Relaxed crystal structures

ScHfPd2 (Fm-3m), relaxed in r2SCAN:
{"group": "Fm-3m", "cell": {"a": 6.606}, "sites": [["Sc", "4a", 0, 0, 0], ["Pd", "8c", 0.25, 0.25, 0.25], ["Hf", "4b", 0.5, 0.5, 0.5]]}

NaScPd2 (Fm-3m), relaxed in r2SCAN:
{"group": "Fm-3m", "cell": {"a": 6.532}, "sites": [["Sc", "4a", 0, 0, 0], ["Pd", "8c", 0.25, 0.25, 0.25], ["Na", "4b", 0.5, 0.5, 0.5]]}

LuScPd2 (Fm-3m), relaxed in r2SCAN:
{"group": "Fm-3m", "cell": {"a": 6.716}, "sites": [["Sc", "4a", 0, 0, 0], ["Pd", "8c", 0.25, 0.25, 0.25], ["Lu", "4b", 0.5, 0.5, 0.5]]}

YScPd2 (Fm-3m), relaxed in LDA:
{"group": "Fm-3m", "cell": {"a": 6.667}, "sites": [["Sc", "4a", 0, 0, 0], ["Pd", "8c", 0.25, 0.25, 0.25], ["Y", "4b", 0.5, 0.5, 0.5]]}
